Relaxed structures from a DFT study of one NO molecule in hydrogenated amorphous silicon nitride (SiN:H) with 20% H (modelled as Si44N62H26)

They can include metastable forms, forms that only their symmetry keeps from distorting, and reference structures, such as a clean host or a free molecule. Many lattices were held, and may come from another functional. Learned potentials proposed many of the starting structures, and made any amorphous part.

A cell of the film with one added NO (26 H, 63 N, 1 O and 44 Si atoms, net moment 1 μB), relaxed in r2SCAN+rVV10:
134
Lattice="11.4759 -0.229 0.0506 -0.2291 11.1888 0.0693 0.0506 0.0698 11.2441" pbc="T T T"
N 0.901 3.97 0.109
Si 1.276 8.438 0.07
N 10.553 1.554 0.3
H 2.916 1.761 0.269
Si 6.821 8.446 0.328
N 8.281 9.403 0.329
N 1.113 6.792 0.507
N 5.555 9.635 0.535
H 0.18 9.272 0.607
H 8.773 3.972 0.693
O 5.298 4.334 0.748
N 2.818 8.964 0.695
N 9.776 4.128 0.823
N 2.613 1.934 1.226
H 6.088 6.596 1.438
Si 1.496 3.236 1.541
N 5.084 3.537 1.577
H 5.051 1.132 1.719
N 6.623 7.427 1.672
Si 10.396 1.195 1.94
Si 8.791 9.698 2.022
Si 1.242 6.272 2.134
N 4.655 0.345 2.244
Si 5.492 10.123 2.246
N 1.978 4.693 2.359
Si 9.883 4.865 2.382
Si 2.839 8.985 2.433
N 10.272 10.638 2.353
Si 2.945 0.761 2.474
H 9.079 1.593 2.493
N 0.212 2.386 2.495
N 8.274 5.547 2.7
N 11.074 6.12 2.712
N 9.067 8.179 2.756
N 1.819 10.422 2.776
H 4.856 6.3 2.909
Si 7.722 7.147 2.911
N 7.201 10.194 2.861
H 2.743 4.657 3.029
N 2.205 7.447 2.97
N 4.495 8.957 3.079
Si 0.149 10.42 3.438
Si 10.319 7.395 3.647
N 2.467 1.82 3.785
Si 5.142 7.452 3.793
Si 0.79 2.03 4.038
N 9.745 3.983 3.952
H 4.719 0.771 4.239
Si 8.538 5.148 4.333
N 11.185 8.715 4.346
N 6.784 7.339 4.409
H 7.296 1.684 4.503
N 0.374 0.446 4.632
Si 2.54 7.231 4.628
Si 7.429 10.604 4.588
N 6.841 0.847 4.86
N 9.496 6.52 4.888
N 9.223 -0.065 4.973
H 9.73 10.43 5.047
N 4.165 7.079 5.145
N 4.383 0.774 5.205
N 0.471 3.247 5.245
H 5.429 4.837 5.201
H 7.413 4.774 5.162
N 1.754 5.866 5.312
N 2.072 8.72 5.349
Si 3.061 1.731 5.377
Si 10.287 3.573 5.522
N 3.287 3.392 5.789
Si 1.779 4.219 5.822
Si 0.464 8.807 5.876
N 7.005 9.544 5.944
H 2.76 9.072 6.008
Si 5.732 1.112 6.146
N 8.921 2.642 6.09
Si 7.099 7.831 6.109
Si 9.214 0.976 6.341
Si 4.827 4.013 6.264
Si 0.582 0.385 6.361
Si 9.914 6.414 6.531
N 2.048 1.172 6.635
N 5.988 2.773 6.621
Si 4.334 6.796 6.824
N -0.032 7.404 6.771
N 10.327 4.737 6.877
Si 1.383 6.458 6.901
Si 7.626 3.29 7.104
H 7.51 4.754 7.129
N 8.448 7.156 7.055
N 0.342 9.984 7.072
N 10.719 0.892 7.169
N 5.792 7.556 7.332
N 7.971 0.61 7.444
N 5.506 -0.007 7.498
N 1.438 4.742 7.53
N 4.323 5.159 7.474
N 2.793 7.306 7.489
Si 6.81 10.377 7.472
H 2.265 1.477 7.58
H 8.223 7.16 8.05
Si 11.196 4.293 8.365
Si 2.989 4.795 8.543
H 4.366 1.965 8.681
N 7.967 2.906 8.755
Si 0.227 9.73 8.803
Si 10.791 1.062 8.875
N 7.185 9.449 8.889
Si 5.048 0.705 9.023
Si 5.971 8.145 8.959
Si 7.919 1.241 9.067
H 3.119 3.452 9.123
N 10.899 2.781 9.22
Si 2.818 7.642 9.151
N 0.604 0.205 9.298
H 7.635 3.568 9.448
N 10.133 8.957 9.381
H 10.084 7.943 9.529
N 9.306 0.355 9.615
N 11.244 5.416 9.576
N 4.33 8.397 9.577
N 1.445 8.672 9.577
N 2.621 5.968 9.745
H 2.778 11.1 9.806
Si 8.73 9.834 9.884
N 6.5 0.921 9.952
N 3.742 11.063 10.144
H 0.776 0.295 10.304
N 6.775 7.364 10.261
Si 1.084 5.627 10.572
H 6.393 6.478 10.588
H 6.541 0.254 10.728
Si 4.127 9.557 10.893
H 9.955 1.056 10.977
Si 10.865 3.234 10.96

A cell of the film with one added NO (26 H, 63 N, 1 O and 44 Si atoms, net moment 1 μB), relaxed in r2SCAN+rVV10:
134
Lattice="11.4759 -0.229 0.0506 -0.2291 11.1888 0.0693 0.0506 0.0698 11.2441" pbc="T T T"
N 0.875 3.981 0.119
Si 1.256 8.446 0.079
N 10.521 1.562 0.313
H 2.898 1.772 0.273
Si 6.805 8.455 0.333
N 8.263 9.413 0.337
N 1.092 6.8 0.516
N 5.537 9.639 0.538
H 0.16 9.28 0.614
N 2.798 8.972 0.703
H 8.751 3.904 0.753
N 9.746 4.13 0.837
N 2.561 1.919 1.222
H 6.078 6.601 1.447
Si 1.475 3.238 1.545
H 4.976 1.08 1.609
N 6.611 7.435 1.676
Si 10.373 1.205 1.956
O 6.396 2.954 1.961
Si 8.77 9.709 2.031
Si 1.222 6.276 2.142
N 4.615 0.338 2.216
Si 5.467 10.125 2.248
N 1.956 4.696 2.366
Si 9.861 4.876 2.392
Si 2.817 8.993 2.441
N 10.248 10.648 2.366
Si 2.911 0.762 2.471
H 9.058 1.602 2.513
N 0.188 2.396 2.508
N 8.257 5.563 2.714
N 11.053 6.13 2.719
N 9.047 8.193 2.767
N 1.792 10.423 2.787
H 4.845 6.304 2.916
Si 7.704 7.16 2.922
N 7.175 10.205 2.87
H 2.718 4.66 3.039
N 2.186 7.452 2.977
N 6.157 3.088 3.097
N 4.474 8.961 3.086
Si 0.126 10.427 3.449
Si 10.298 7.403 3.656
N 2.446 1.821 3.789
Si 5.121 7.46 3.803
Si 0.77 2.037 4.047
N 9.724 3.993 3.961
H 4.725 0.839 4.225
Si 8.517 5.157 4.345
N 6.763 7.351 4.416
N 11.162 8.723 4.359
N 0.352 0.454 4.643
Si 2.518 7.237 4.635
Si 7.407 10.623 4.594
H 7.433 1.699 4.659
N 6.839 0.892 4.854
N 9.479 6.529 4.898
N 9.2 -0.051 4.987
H 9.704 10.441 5.056
N 4.386 0.791 5.189
H 7.399 4.793 5.187
H 5.418 4.863 5.224
N 4.142 7.084 5.152
N 0.454 3.253 5.256
N 1.733 5.872 5.321
Si 3.054 1.737 5.375
N 2.052 8.727 5.356
Si 10.271 3.584 5.529
N 3.274 3.4 5.79
Si 1.763 4.225 5.83
Si 0.444 8.815 5.887
N 6.978 9.56 5.946
H 2.74 9.077 6.016
Si 5.724 1.137 6.145
N 8.905 2.649 6.098
Si 7.078 7.845 6.114
Si 4.811 4.027 6.274
Si 0.572 0.392 6.37
Si 9.209 0.985 6.361
Si 9.895 6.425 6.54
N 2.047 1.169 6.634
N 5.975 2.792 6.635
Si 4.313 6.803 6.833
N -0.051 7.412 6.782
N 10.308 4.746 6.886
Si 1.362 6.464 6.91
Si 7.614 3.306 7.117
H 7.503 4.77 7.15
N 8.429 7.174 7.062
N 0.326 9.992 7.084
N 10.712 0.903 7.184
N 5.771 7.566 7.336
N 7.953 0.623 7.45
N 5.485 0.016 7.497
N 1.42 4.747 7.538
N 4.301 5.167 7.486
N 2.772 7.315 7.497
Si 6.786 10.393 7.475
H 2.274 1.465 7.58
H 8.207 7.187 8.057
Si 11.177 4.302 8.375
Si 2.968 4.802 8.554
H 4.342 1.977 8.691
N 7.958 2.914 8.764
Si 0.209 9.738 8.814
Si 10.778 1.072 8.892
N 7.161 9.464 8.892
Si 5.028 0.718 9.027
Si 5.95 8.156 8.963
Si 7.901 1.251 9.076
H 3.097 3.459 9.134
N 10.879 2.792 9.233
Si 2.797 7.648 9.159
N 0.588 0.212 9.313
N 10.112 8.965 9.388
H 7.671 3.59 9.464
H 10.065 7.952 9.537
N 9.288 0.363 9.621
N 11.225 5.431 9.581
N 4.31 8.402 9.584
N 1.426 8.68 9.586
N 2.6 5.975 9.754
H 2.759 11.114 9.819
Si 8.711 9.843 9.89
N 6.48 0.932 9.957
N 3.726 11.069 10.147
H 0.765 0.302 10.317
N 6.763 7.377 10.261
Si 1.062 5.636 10.58
H 6.4 6.483 10.584
H 6.521 0.262 10.73
Si 4.107 9.563 10.899
H 9.927 1.063 10.99
Si 10.839 3.241 10.976

A cell of the film with one added NO (26 H, 63 N, 1 O and 44 Si atoms, net moment 1 μB), relaxed in r2SCAN+rVV10:
134
Lattice="11.4759 -0.229 0.0506 -0.2291 11.1888 0.0693 0.0506 0.0698 11.2441" pbc="T T T"
N 0.886 3.967 0.129
Si 1.26 8.435 0.093
N 10.534 1.552 0.323
H 2.908 1.755 0.291
Si 6.807 8.443 0.355
N 8.268 9.4 0.353
N 1.097 6.788 0.53
H 0.165 9.269 0.629
N 5.541 9.631 0.559
H 8.757 3.986 0.707
N 2.802 8.961 0.719
N 9.762 4.13 0.843
N 2.576 1.911 1.24
N 6.381 4.177 1.282
H 6.144 6.554 1.444
Si 1.485 3.227 1.557
H 5.03 1.117 1.728
N 6.611 7.422 1.698
Si 10.38 1.194 1.963
O 5.795 3.459 1.994
Si 8.778 9.697 2.044
Si 1.232 6.265 2.155
N 4.635 0.339 2.264
Si 5.476 10.118 2.27
N 1.965 4.686 2.378
Si 9.875 4.86 2.402
N 10.257 10.637 2.377
Si 2.922 0.755 2.491
H 9.061 1.589 2.515
N 0.193 2.39 2.518
Si 2.824 8.981 2.457
N 8.262 5.551 2.719
N 11.063 6.115 2.737
N 9.059 8.18 2.78
N 1.803 10.414 2.802
H 4.845 6.291 2.928
Si 7.711 7.157 2.94
N 7.186 10.186 2.886
H 2.737 4.652 3.04
N 2.192 7.441 2.992
N 4.48 8.951 3.101
Si 0.134 10.417 3.462
Si 10.309 7.391 3.67
N 2.449 1.814 3.806
Si 5.128 7.445 3.811
N 9.725 3.98 3.971
Si 0.773 2.028 4.058
H 4.701 0.767 4.261
Si 8.522 5.145 4.355
N 6.77 7.338 4.433
N 11.171 8.712 4.371
H 7.273 1.679 4.519
Si 2.527 7.226 4.65
Si 7.413 10.599 4.612
N 0.356 0.444 4.654
N 6.823 0.841 4.883
N 9.479 6.516 4.907
N 9.206 -0.072 4.998
H 9.714 10.425 5.072
N 4.365 0.77 5.227
H 5.413 4.833 5.224
H 7.388 4.767 5.17
N 4.152 7.074 5.167
N 0.454 3.245 5.266
N 1.739 5.863 5.334
Si 3.043 1.727 5.397
N 2.059 8.715 5.372
Si 10.271 3.569 5.543
N 3.271 3.388 5.808
Si 1.763 4.216 5.842
Si 0.451 8.805 5.9
H 2.748 9.068 6.029
N 6.987 9.542 5.97
N 8.904 2.638 6.108
Si 7.082 7.83 6.134
Si 5.715 1.108 6.168
Si 4.81 4.009 6.286
Si 0.564 0.383 6.384
Si 9.197 0.972 6.365
N 5.971 2.769 6.642
Si 9.899 6.411 6.552
N 2.031 1.171 6.656
Si 4.319 6.792 6.847
N -0.047 7.4 6.791
N 10.31 4.734 6.897
Si 1.368 6.455 6.923
Si 7.61 3.286 7.123
H 7.495 4.75 7.142
N 8.434 7.155 7.077
N 0.328 9.981 7.096
N 10.701 0.888 7.193
N 5.777 7.551 7.357
N 5.489 -0.008 7.522
N 7.952 0.61 7.468
N 4.307 5.154 7.496
N 2.778 7.303 7.512
Si 6.793 10.376 7.498
H 2.251 1.473 7.602
N 1.422 4.738 7.551
H 8.213 7.162 8.073
Si 11.18 4.291 8.387
Si 2.972 4.792 8.565
H 4.346 1.962 8.704
N 7.953 2.905 8.773
Si 0.212 9.729 8.827
Si 10.774 1.06 8.899
N 7.168 9.448 8.914
Si 5.032 0.704 9.047
Si 5.956 8.141 8.985
Si 7.902 1.242 9.092
H 3.101 3.449 9.144
N 10.881 2.78 9.242
Si 2.803 7.639 9.174
N 0.588 0.204 9.321
N 10.117 8.956 9.404
H 7.661 3.581 9.471
N 9.289 0.354 9.638
N 11.229 5.417 9.595
H 10.069 7.942 9.552
N 4.315 8.392 9.601
N 1.43 8.67 9.6
N 2.605 5.964 9.767
H 2.763 11.099 9.836
Si 8.714 9.833 9.908
N 6.483 0.929 9.98
N 3.729 11.059 10.169
H 0.764 0.298 10.326
N 6.763 7.362 10.286
Si 1.068 5.624 10.593
H 6.396 6.47 10.613
H 6.525 0.253 10.749
Si 4.113 9.552 10.917
H 9.935 1.056 11.001
Si 10.849 3.232 10.984

A cell of the film with one added NO (26 H, 63 N, 1 O and 44 Si atoms, net moment 1 μB), relaxed in r2SCAN+rVV10:
134
Lattice="11.0636 -0.2972 -0.3035 -0.2843 11.68 0.162 -0.305 0.1654 11.3436" pbc="T T T"
N 9.34 0.929 0.165
Si 2.921 8.092 0.381
N 4.601 8.722 0.389
N 6.304 4.744 0.592
N 1.025 0.4 0.711
N 1.391 5.239 0.729
N 6.462 0.115 0.811
Si 4.86 1 0.918
N 10.388 3.431 0.996
Si 0.96 3.623 0.994
Si 1.73 10.701 1.015
Si 6.76 3.101 1.129
H 9.92 4.323 1.084
H 5.552 5.137 1.165
Si 10.51 8.124 1.231
H 9.157 8.66 1.439
Si 9.584 2.037 1.474
N 3.33 11.517 1.475
H 7.069 9.114 1.657
H 8.982 10.576 1.83
N 2.352 7.454 1.983
N 0.558 9.681 1.999
N 5.496 2.281 2.056
N 1.94 2.714 2.123
N 8.169 2.751 2.129
N 10.635 6.641 2.098
Si 4.94 8.761 2.119
Si 1.149 6.183 2.161
Si 1.194 1.159 2.301
N 6.459 9.415 2.433
H 7.717 5.386 2.517
Si 6.795 11.111 2.476
N 8.457 11.126 2.509
N 10.693 1.224 2.583
H 4.968 7.351 2.595
H 3.761 4.287 3.211
N 3.71 9.498 3.192
Si 3.27 11.199 3.158
N 8.38 5.218 3.279
H 7.826 8.201 3.268
Si 2.411 3.716 3.441
Si 9.504 6.495 3.446
Si 9.822 0.096 3.49
N 1.276 5.051 3.514
N 1.591 11.554 3.493
Si 2.65 8.17 3.581
Si 0.602 10.137 3.643
Si 5.83 1.739 3.701
Si 8.471 3.547 3.709
N 6.747 0.251 3.785
N 4.277 0.755 3.848
N 8.671 7.944 3.791
N 10.288 10.336 4.149
H 3.28 7.15 4.441
N 1.245 8.757 4.449
N 7.211 2.795 4.592
N 10.028 3.46 4.588
N 10.55 6.227 4.774
Si 9.137 9.219 4.824
N 9.221 0.782 4.946
N 2.368 2.75 4.876
Si 0.223 5.006 4.936
Si 3.571 1.533 5.136
Si 7.68 -0.012 5.239
H 4.858 3.485 5.282
H 6.916 9.395 5.327
N 5.021 2.479 5.377
N 7.739 9.99 5.432
O 6.021 5.928 5.535
Si 9.978 2.143 5.747
Si 0.309 7.911 5.671
N 6.399 7.007 5.766
N 10.131 8.593 6.067
Si 6.613 2.357 6.169
N 1.259 4.838 6.317
Si 1.835 3.246 6.45
H -0.099 11.538 6.476
N 3.29 0.628 6.553
N 6.856 0.631 6.654
H 2.567 11.389 6.699
H 9.024 2.446 6.847
N 0.468 2.281 6.875
N 1.378 7.506 6.9
H 1.818 9.989 6.856
H 6.801 3.308 7.267
N 3.265 3.177 7.475
Si 10.154 9.559 7.492
N -0.253 11.422 7.478
Si 1.564 5.974 7.568
H 7.866 9.128 7.669
Si 1.698 8.894 7.831
Si 3.525 1.502 7.99
N 3.271 5.981 8.04
Si 0.548 1.139 8.187
H 4.729 9.734 8.244
Si 6.32 0.059 8.332
N 8.606 9.508 8.251
N 5.16 1.383 8.65
Si 3.694 4.427 8.591
N 3.171 8.716 8.647
H 9.511 1.067 8.754
N 0.312 9.174 8.801
N 5.427 10.097 8.895
N 2.124 1.329 9.027
N 10.466 1.108 9.125
N 0.679 5.753 9.056
H -0.214 6.24 9.089
Si 3.65 7.168 9.233
N 5.275 4.248 9.256
H 3.147 9.427 9.391
N 7.597 0.027 9.534
N 5.293 7.149 9.792
Si 8.221 10.153 9.782
Si 5.334 2.615 9.909
N 2.674 4.211 9.94
H 7.449 5.656 9.892
H 0.14 2.941 10.225
Si 6.019 5.535 10.237
Si 2.379 2.539 10.32
Si 5.534 8.88 10.326
Si 0.036 9.414 10.434
Si 1.7 5.541 10.468
N 9.834 10.355 10.458
N 2.637 6.966 10.615
Si 10.406 0.358 10.707
H 10.564 6.836 10.75
N 7.182 9.132 10.759
N 3.975 2.126 10.937
N 6.725 2.504 10.887
N 10.365 7.813 10.93
Si 7.393 0.9 11.029
N 0.839 2.871 10.97
H 7.678 8.309 11.105
N 1.647 9.673 11.144

A cell of the film with one added NO (26 H, 63 N, 1 O and 44 Si atoms, net moment 1 μB), relaxed in r2SCAN+rVV10:
134
Lattice="11.0636 -0.2972 -0.3035 -0.2843 11.68 0.162 -0.305 0.1654 11.3436" pbc="T T T"
N 9.345 0.931 0.168
Si 2.926 8.094 0.38
N 4.606 8.725 0.39
N 6.308 4.747 0.595
N 1.028 0.401 0.712
N 1.397 5.24 0.727
N 6.466 0.118 0.814
Si 4.864 1.003 0.92
N 10.394 3.433 0.998
Si 0.965 3.624 0.994
Si 1.734 10.702 1.016
Si 6.765 3.104 1.132
H 9.925 4.326 1.077
H 5.556 5.138 1.169
Si 10.514 8.123 1.23
H 9.161 8.66 1.43
Si 9.589 2.04 1.476
N 3.334 11.518 1.475
H 7.079 9.111 1.678
H 8.986 10.578 1.833
N 2.356 7.456 1.982
N 0.56 9.681 2
N 5.5 2.283 2.059
N 1.945 2.715 2.123
N 8.174 2.755 2.133
N 10.64 6.639 2.096
Si 4.944 8.762 2.12
Si 1.153 6.183 2.16
Si 1.198 1.161 2.302
N 6.46 9.42 2.442
H 7.718 5.391 2.524
Si 6.799 11.116 2.478
N 8.462 11.127 2.513
N 10.697 1.227 2.585
H 4.973 7.352 2.594
H 3.767 4.286 3.208
N 3.713 9.498 3.193
Si 3.273 11.199 3.158
N 8.381 5.224 3.286
H 7.833 8.195 3.272
Si 2.418 3.717 3.44
Si 9.51 6.498 3.447
Si 9.827 0.1 3.493
N 1.282 5.052 3.514
N 1.595 11.555 3.491
Si 2.651 8.171 3.58
Si 0.605 10.14 3.643
Si 5.831 1.742 3.705
Si 8.476 3.552 3.713
N 6.753 0.256 3.789
N 4.28 0.753 3.848
N 8.689 7.952 3.781
N 10.295 10.342 4.153
H 3.278 7.149 4.439
N 1.248 8.76 4.448
N 7.215 2.804 4.598
N 10.035 3.463 4.589
N 10.557 6.229 4.774
Si 9.144 9.221 4.821
N 2.374 2.751 4.875
Si 0.231 5.008 4.935
N 9.225 0.784 4.951
Si 3.575 1.531 5.136
Si 7.685 -0.011 5.242
H 4.865 3.482 5.286
H 6.911 9.409 5.266
N 5.026 2.474 5.376
N 7.738 9.986 5.427
N 5.679 5.762 5.617
O 6.065 6.862 5.635
Si 9.983 2.147 5.75
Si 0.314 7.914 5.671
N 10.136 8.597 6.067
Si 6.617 2.358 6.173
N 1.267 4.841 6.316
Si 1.842 3.248 6.449
H -0.086 11.54 6.475
N 3.295 0.627 6.555
N 6.862 0.631 6.657
H 2.569 11.391 6.702
H 9.03 2.451 6.85
N 0.474 2.285 6.876
N 1.384 7.508 6.9
H 1.824 9.99 6.857
H 6.803 3.304 7.275
N 3.273 3.178 7.473
Si 10.161 9.564 7.492
N -0.242 11.425 7.476
Si 1.571 5.976 7.567
H 7.868 9.164 7.654
Si 1.703 8.896 7.832
Si 3.531 1.504 7.991
N 3.279 5.983 8.038
Si 0.554 1.142 8.187
N 8.612 9.521 8.247
H 4.737 9.734 8.243
Si 6.325 0.061 8.335
Si 3.702 4.428 8.589
N 3.177 8.717 8.647
N 5.165 1.385 8.652
H 9.517 1.066 8.753
N 0.317 9.175 8.801
N 5.433 10.099 8.897
N 2.13 1.331 9.027
N 10.471 1.108 9.124
N 0.684 5.756 9.055
H -0.201 6.257 9.088
Si 3.657 7.17 9.233
N 5.28 4.25 9.259
H 3.155 9.43 9.389
N 7.602 0.03 9.537
N 5.298 7.151 9.795
Si 8.226 10.157 9.782
Si 5.339 2.617 9.912
N 2.677 4.213 9.935
H 7.454 5.657 9.896
H 0.146 2.947 10.223
Si 6.024 5.537 10.24
Si 2.385 2.541 10.32
Si 5.54 8.882 10.327
Si 0.04 9.416 10.435
Si 1.706 5.543 10.467
N 9.839 10.356 10.459
N 2.642 6.968 10.615
Si 10.41 0.36 10.708
H 10.57 6.837 10.748
N 7.188 9.134 10.758
N 3.979 2.129 10.939
N 6.729 2.507 10.891
N 10.372 7.813 10.929
Si 7.397 0.903 11.032
N 0.844 2.872 10.97
H 7.685 8.315 11.11
N 1.651 9.675 11.145

A cell of the film with one added NO (26 H, 63 N, 1 O and 44 Si atoms, net moment 1 μB), relaxed in r2SCAN+rVV10:
134
Lattice="11.0636 -0.2972 -0.3035 -0.2843 11.68 0.162 -0.305 0.1654 11.3436" pbc="T T T"
N 9.333 0.935 0.16
Si 2.913 8.1 0.373
N 4.593 8.732 0.381
N 6.295 4.75 0.585
N 1.017 0.408 0.704
N 1.386 5.246 0.724
N 6.456 0.122 0.805
Si 4.855 1.006 0.911
N 10.378 3.438 0.98
Si 0.952 3.631 0.987
Si 1.723 10.709 1.008
Si 6.754 3.107 1.122
H 9.917 4.332 1.092
H 5.538 5.137 1.155
Si 10.504 8.13 1.22
H 9.151 8.667 1.422
Si 9.576 2.046 1.466
N 3.323 11.526 1.468
H 7.066 9.117 1.662
H 8.976 10.583 1.826
N 5.49 2.287 2.05
N 2.345 7.462 1.977
N 0.55 9.688 1.992
N 1.932 2.723 2.117
N 8.162 2.759 2.124
N 10.631 6.648 2.09
Si 4.931 8.77 2.11
Si 1.143 6.19 2.155
Si 1.186 1.168 2.295
N 6.45 9.424 2.431
H 7.698 5.399 2.524
Si 6.788 11.119 2.469
N 8.451 11.131 2.506
N 10.685 1.235 2.576
H 4.959 7.361 2.584
H 3.751 4.295 3.206
N 3.703 9.507 3.184
Si 3.263 11.207 3.151
N 8.374 5.226 3.274
H 7.822 8.205 3.262
Si 2.401 3.724 3.436
Si 9.497 6.505 3.433
Si 9.815 0.106 3.485
N 1.265 5.059 3.509
N 1.584 11.563 3.484
Si 2.643 8.179 3.573
Si 0.595 10.146 3.635
Si 5.821 1.746 3.695
Si 8.462 3.556 3.705
N 6.74 0.258 3.779
N 4.268 0.763 3.843
N 8.675 7.958 3.774
N 10.285 10.349 4.145
H 3.274 7.16 4.435
N 1.238 8.765 4.44
N 7.2 2.804 4.587
N 10.02 3.466 4.581
N 10.541 6.238 4.766
Si 9.134 9.229 4.811
N 9.213 0.789 4.942
N 2.359 2.759 4.871
Si 0.213 5.012 4.93
Si 3.561 1.54 5.131
Si 7.673 -0.005 5.232
H 4.848 3.489 5.284
H 6.901 9.415 5.261
N 5.012 2.483 5.375
N 7.728 9.992 5.419
Si 9.967 2.153 5.745
Si 0.304 7.922 5.664
N 10.125 8.604 6.057
Si 6.606 2.361 6.164
N 1.247 4.848 6.311
Si 1.825 3.256 6.446
N 3.28 0.635 6.548
H -0.108 11.55 6.469
N 6.849 0.635 6.648
H 2.55 11.4 6.696
H 9.012 2.456 6.843
O 7.707 6.288 6.769
H 1.814 9.994 6.846
N 0.458 2.291 6.871
N 1.371 7.513 6.893
N 8.705 5.739 7.023
H 6.792 3.309 7.264
N 3.254 3.187 7.472
Si 10.149 9.568 7.485
N -0.26 11.432 7.471
Si 1.55 5.981 7.565
H 7.86 9.139 7.657
Si 1.692 8.902 7.824
Si 3.517 1.511 7.984
N 3.256 5.987 8.04
Si 0.541 1.148 8.182
N 8.6 9.518 8.241
H 4.719 9.741 8.239
Si 6.312 0.065 8.326
N 5.153 1.391 8.641
Si 3.687 4.435 8.589
N 3.164 8.724 8.642
H 9.504 1.077 8.749
N 0.308 9.187 8.793
N 5.419 10.104 8.889
N 2.116 1.338 9.022
N 10.459 1.117 9.12
N 0.676 5.75 9.052
H -0.269 6.129 9.069
N 5.273 4.255 9.245
Si 3.642 7.175 9.227
H 3.136 9.434 9.387
N 7.591 0.034 9.527
N 5.284 7.155 9.788
Si 8.215 10.16 9.773
Si 5.33 2.622 9.901
N 2.681 4.219 9.947
H 7.442 5.665 9.891
H 0.133 2.941 10.219
Si 6.01 5.542 10.232
Si 2.377 2.547 10.317
Si 5.527 8.887 10.318
Si 0.03 9.421 10.426
Si 1.696 5.545 10.464
N 9.827 10.362 10.45
N 2.628 6.974 10.609
Si 10.398 0.364 10.701
H 10.56 6.845 10.731
N 7.175 9.138 10.75
N 3.972 2.129 10.929
N 6.72 2.511 10.881
N 10.362 7.819 10.921
Si 7.386 0.906 11.022
N 0.836 2.882 10.962
H 7.672 8.317 11.099
N 1.64 9.682 11.137

A cell of the film with one added NO (26 H, 63 N, 1 O and 44 Si atoms, net moment 1 μB), relaxed in r2SCAN+rVV10:
134
Lattice="11.0636 -0.2972 -0.3035 -0.2843 11.68 0.162 -0.305 0.1654 11.3436" pbc="T T T"
N 9.339 0.928 0.153
Si 2.913 8.092 0.358
N 4.593 8.739 0.362
N 6.152 4.613 0.468
N 1.013 0.401 0.698
N 1.397 5.235 0.705
N 6.467 0.117 0.788
H 9.901 4.254 0.766
Si 4.865 1.002 0.891
N 10.424 3.43 1.033
Si 0.984 3.616 0.974
Si 1.723 10.703 1.003
Si 6.746 3.096 1.094
H 5.504 5.076 1.103
Si 10.499 8.111 1.226
O 7.166 6.967 1.323
H 9.161 8.673 1.433
Si 9.587 2.041 1.46
N 3.324 11.532 1.454
H 7.056 9.103 1.741
H 8.975 10.586 1.811
N 5.505 2.265 2.04
N 2.33 7.456 1.963
N 0.548 9.676 1.988
N 1.945 2.711 2.112
N 8.179 2.796 2.1
Si 1.142 6.169 2.142
N 10.606 6.602 2.078
Si 4.896 8.837 2.088
Si 1.186 1.164 2.284
N 6.648 6.537 2.297
N 6.413 9.455 2.463
Si 6.79 11.135 2.463
N 8.454 11.124 2.502
N 10.687 1.229 2.567
H 4.865 7.42 2.558
Si 3.252 11.226 3.137
H 3.777 4.269 3.197
N 3.669 9.529 3.166
H 7.874 8.202 3.259
Si 2.421 3.713 3.429
Si 9.822 0.099 3.477
N 1.298 5.055 3.502
N 8.312 5.252 3.477
Si 9.521 6.495 3.454
N 1.58 11.566 3.472
Si 2.641 8.178 3.554
Si 0.6 10.143 3.628
Si 5.825 1.745 3.687
Si 8.477 3.535 3.695
N 6.752 0.268 3.778
N 4.273 0.764 3.833
N 8.704 7.95 3.798
H 7.596 5.595 4.12
N 10.295 10.348 4.143
H 3.293 7.171 4.414
N 1.249 8.769 4.435
N 10.064 3.439 4.55
N 7.209 2.809 4.58
N 10.594 6.237 4.763
Si 9.156 9.229 4.823
N 9.225 0.785 4.936
N 2.371 2.748 4.863
Si 0.244 5.005 4.921
Si 3.571 1.532 5.127
Si 7.686 -0.008 5.225
H 6.913 9.427 5.185
H 4.853 3.479 5.279
N 5.025 2.475 5.368
N 7.737 9.987 5.408
Si 9.995 2.144 5.728
Si 0.331 7.922 5.664
N 10.149 8.602 6.061
Si 6.62 2.354 6.156
N 1.272 4.838 6.304
Si 1.84 3.244 6.437
N 3.295 0.62 6.538
H -0.074 11.54 6.473
N 6.865 0.633 6.636
H 2.574 11.382 6.685
H 9.037 2.465 6.82
N 0.475 2.281 6.867
N 1.394 7.513 6.894
H 1.815 9.994 6.855
H 6.813 3.309 7.249
N 3.268 3.172 7.452
Si 10.168 9.565 7.486
N -0.236 11.426 7.474
Si 1.576 5.975 7.551
H 7.87 9.19 7.612
Si 1.705 8.898 7.829
Si 3.534 1.499 7.972
N 3.282 5.985 8.016
Si 0.56 1.143 8.18
N 8.612 9.526 8.219
H 4.74 9.736 8.214
Si 6.325 0.061 8.31
N 5.168 1.382 8.624
Si 3.714 4.428 8.555
N 3.181 8.724 8.636
H 9.521 1.101 8.748
N 0.314 9.167 8.797
N 5.438 10.098 8.867
N 2.136 1.33 9.012
N 0.691 5.743 9.037
N 10.476 1.116 9.121
H -0.198 6.237 9.073
N 5.307 4.237 9.168
Si 3.657 7.171 9.212
H 3.169 9.436 9.378
N 7.609 0.038 9.502
N 5.294 7.147 9.771
Si 8.221 10.162 9.75
Si 5.354 2.624 9.878
N 2.713 4.221 9.92
H 7.446 5.655 9.907
H 0.148 2.863 10.221
Si 6.004 5.516 10.199
Si 2.408 2.55 10.294
Si 5.546 8.878 10.3
Si 1.716 5.534 10.446
Si 0.032 9.41 10.428
N 9.832 10.351 10.436
N 2.638 6.97 10.593
Si 10.398 0.347 10.695
H 10.553 6.831 10.732
N 7.185 9.159 10.726
N 3.996 2.124 10.907
N 6.743 2.493 10.856
N 0.877 2.885 10.943
N 10.37 7.807 10.927
Si 7.396 0.895 11.002
H 7.678 8.376 11.148
N 1.641 9.677 11.133
